Relaxed crystal structures

Ti2C (I41/amd), relaxed in r2SCAN:
{"group": "I4_1/amd", "origin": 2, "cell": {"a": 4.237, "c": 8.925}, "sites": [["Ti", "8e", 0, 0.25, 0.1104], ["C", "4a", 0, 0.75, 0.125]]}
